Relaxed point defects in HfTa5C5 (C2/m)

Each is one defect in a periodic cell, named by the atoms that it adds and removes. Nearby atoms may have rearranged, and its site needn't be the most stable one. Unless it was free, the lattice is the bulk crystal's, which may come from another functional.

Au in place of one Hf atom (AuC30Hf5Ta30), relaxed in r2SCAN:
66
Lattice="-2.9816 6.7561 -5.9516 -5.9633 0 -11.9032 -9.9573 0 0.0084" pbc="T T T"
C -12.933 4.505 -15.836
Ta -14.937 4.492 -14.874
Ta -6.99 2.238 -13.87
C -16.923 4.504 -13.906
Ta -11.994 4.503 -13.87
Ta -13.907 2.248 -12.881
C -8.895 2.246 -12.89
C -13.892 4.501 -12.892
Ta -8.915 4.497 -12.87
Hf -10.942 2.251 -11.899
C -5.963 2.27 -11.903
C -10.942 4.505 -11.899
Hf -5.963 4.526 -11.903
Ta -12.994 0 -10.966
C -12.989 2.246 -10.908
Ta -7.976 2.248 -10.917
Ta -12.969 4.497 -10.928
C -7.992 4.501 -10.906
C -8.103 0 -10.841
Ta -9.981 0 -9.894
C -4.944 0 -9.851
Ta -14.894 2.238 -9.928
C -9.952 2.251 -9.884
Ta -9.89 4.503 -9.928
C -4.961 4.504 -9.893
Ta -6.986 0 -8.951
Ta -11.955 2.264 -8.922
Ta -6.947 4.492 -8.924
C -8.961 0 -7.962
C -13.941 2.252 -7.954
C -8.95 4.505 -7.962
Ta -4.027 0 -7.9
Ta -9.013 2.253 -7.919
Ta -4.008 4.518 -7.919
Ta -10.912 0 -6.926
C -5.927 0 -6.945
C -10.91 2.256 -6.94
Ta -5.934 2.26 -6.918
Ta -10.926 4.508 -6.93
C -5.913 4.51 -6.939
C -2.982 0 -5.952
Hf -2.982 2.23 -5.952
C -2.982 4.486 -5.952
Hf -7.96 0 -5.947
C -7.96 2.252 -5.947
Hf -7.96 4.505 -5.947
C -9.993 0 -4.95
Ta -5.008 0 -4.969
Ta -9.987 2.26 -4.977
C -5.01 2.256 -4.954
C -10.007 4.51 -4.956
Ta -4.995 4.508 -4.965
Ta -11.893 0 -3.994
Ta -6.908 2.253 -3.976
Ta -11.912 4.518 -3.976
C -6.959 0 -3.933
C -1.979 2.252 -3.941
Ta -3.966 2.264 -2.973
Ta -8.934 0 -2.944
C -10.977 0 -2.044
Ta -5.94 0 -2
C -5.969 2.251 -2.011
C -7.817 0 -1.054
Ta -2.927 0 -0.929
C -4.979 0 0.004
Au 0 0 0

Au in place of one Ta atom (AuC30Hf6Ta29), relaxed in r2SCAN:
66
Lattice="-2.9816 6.7561 -5.9516 -5.9633 0 -11.9032 -9.9573 0 0.0084" pbc="T T T"
Hf -8.957 6.75 -17.845
C -11.037 6.721 -16.98
Ta -15.895 6.755 -16.922
Ta -17.806 4.545 -15.887
C -17.814 6.722 -15.856
Ta -12.854 6.747 -15.901
C -12.917 4.511 -15.841
Ta -14.918 4.475 -14.871
Ta -6.994 2.251 -13.882
C -16.92 4.512 -13.902
Ta -12.03 4.546 -13.856
C -12.02 6.721 -13.887
Ta -7.028 6.747 -13.851
Ta -13.897 2.246 -12.882
C -8.907 2.263 -12.915
C -13.891 4.495 -12.883
Ta -8.889 4.531 -12.815
C -8.842 6.721 -12.769
Ta -13.942 6.755 -12.821
C -5.965 2.234 -11.888
Hf -10.937 2.265 -11.913
Hf -15.912 4.482 -11.88
C -10.932 4.514 -11.918
Hf -10.922 6.75 -11.906
C -5.958 6.753 -11.889
Ta -8.005 2.23 -10.978
C -12.961 2.246 -10.905
Ta -12.948 4.504 -10.906
C -7.99 4.481 -10.886
C -12.974 6.753 -10.89
Ta -7.94 6.747 -10.831
Ta -14.831 2.228 -9.932
C -9.937 2.231 -9.89
Ta -9.907 4.496 -9.916
C -4.958 4.481 -9.889
Ta -14.874 6.75 -9.904
C -9.943 6.754 -9.888
Au -6.956 0.477 -8.925
Ta -11.936 2.277 -8.92
Ta -6.958 4.468 -8.924
Ta -11.937 6.75 -8.92
C -8.958 4.481 -7.959
C -13.93 6.754 -7.951
C -13.936 2.231 -7.949
Ta -9.042 2.226 -7.908
Ta -4.008 4.496 -7.932
Ta -9 6.75 -7.934
C -5.926 4.481 -6.962
Ta -5.976 6.747 -7.016
C -10.912 2.246 -6.934
Ta -5.911 2.231 -6.869
Ta -10.925 4.503 -6.934
C -10.899 6.753 -6.95
C -7.951 2.234 -5.96
Hf -7.962 4.482 -5.959
C -7.957 6.753 -5.959
Hf -2.979 2.265 -5.935
C -2.984 4.514 -5.929
Ta -9.976 2.246 -4.958
C -9.982 4.495 -4.957
Ta -5.027 4.532 -5.032
C -5.009 2.263 -4.932
Ta -6.921 2.251 -3.966
C -1.978 2.262 -3.936
Ta -3.976 2.308 -2.972
C -5.975 2.262 -2.009

Au in place of one C atom (AuC29Hf6Ta30), relaxed in r2SCAN:
66
Lattice="-2.9816 6.7561 -5.9516 -5.9633 0 -11.9032 -9.9573 0 0.0084" pbc="T T T"
Ta -17.875 4.515 -15.862
C -12.945 4.509 -15.84
Ta -14.926 4.462 -14.869
Ta -11.976 4.495 -13.873
C -6.983 4.496 -13.902
C -8.92 2.169 -12.894
Ta -13.919 2.261 -12.864
C -13.879 4.489 -12.881
Ta -8.947 4.239 -12.847
Hf -10.977 2.237 -11.888
C -5.976 2.249 -11.897
C -10.931 4.5 -11.91
Hf -5.985 4.515 -11.907
Ta -12.964 0 -10.967
C -8.062 0 -10.979
C -12.994 2.262 -10.91
Ta -7.984 2.252 -10.895
Ta -12.976 4.49 -10.925
C -8.008 4.492 -10.905
Ta -9.984 0 -9.922
Ta -14.893 2.241 -9.91
C -9.964 2.247 -9.889
Ta -9.909 4.5 -9.934
C -4.969 4.499 -9.893
C -4.989 0 -9.849
Ta -7.147 0 -9.149
Ta -11.944 2.294 -8.917
Ta -6.979 4.507 -8.941
Ta -13.391 0 -8.172
C -8.956 0 -7.97
C -4.001 2.26 -7.951
Ta -8.994 2.261 -7.922
C -8.979 4.499 -7.943
Ta -4.01 4.523 -7.928
Au -5.683 0 -7.044
Ta -10.883 0 -6.919
C -10.898 2.267 -6.929
Ta -5.966 2.517 -6.895
Ta -10.937 4.495 -6.912
C -5.938 4.587 -6.942
C -12.931 0 -5.953
Hf -3.003 2.241 -5.956
C -7.949 2.256 -5.958
Hf -8.066 0 -5.877
Hf -7.996 4.519 -5.936
C -2.994 4.507 -5.945
Ta -9.995 2.266 -4.973
C -5.026 2.264 -4.953
C -10.012 4.494 -4.958
C -9.985 0 -4.925
Ta -5.002 4.504 -4.944
Ta -4.842 0 -4.558
Ta -11.881 0 -3.982
Ta -6.927 2.256 -3.982
C -6.968 0 -3.93
C -1.987 2.257 -3.941
Ta -3.997 2.249 -2.99
Ta -8.963 0 -2.947
C -10.958 0 -2.006
Ta -6.043 0 -1.951
Ta -1.028 2.233 -1.977
C -5.997 2.257 -1.992
C -7.961 0 -1.002
Ta -2.981 0 -0.979
Hf -9.961 0 -0.017
C -5.003 0 -0.001
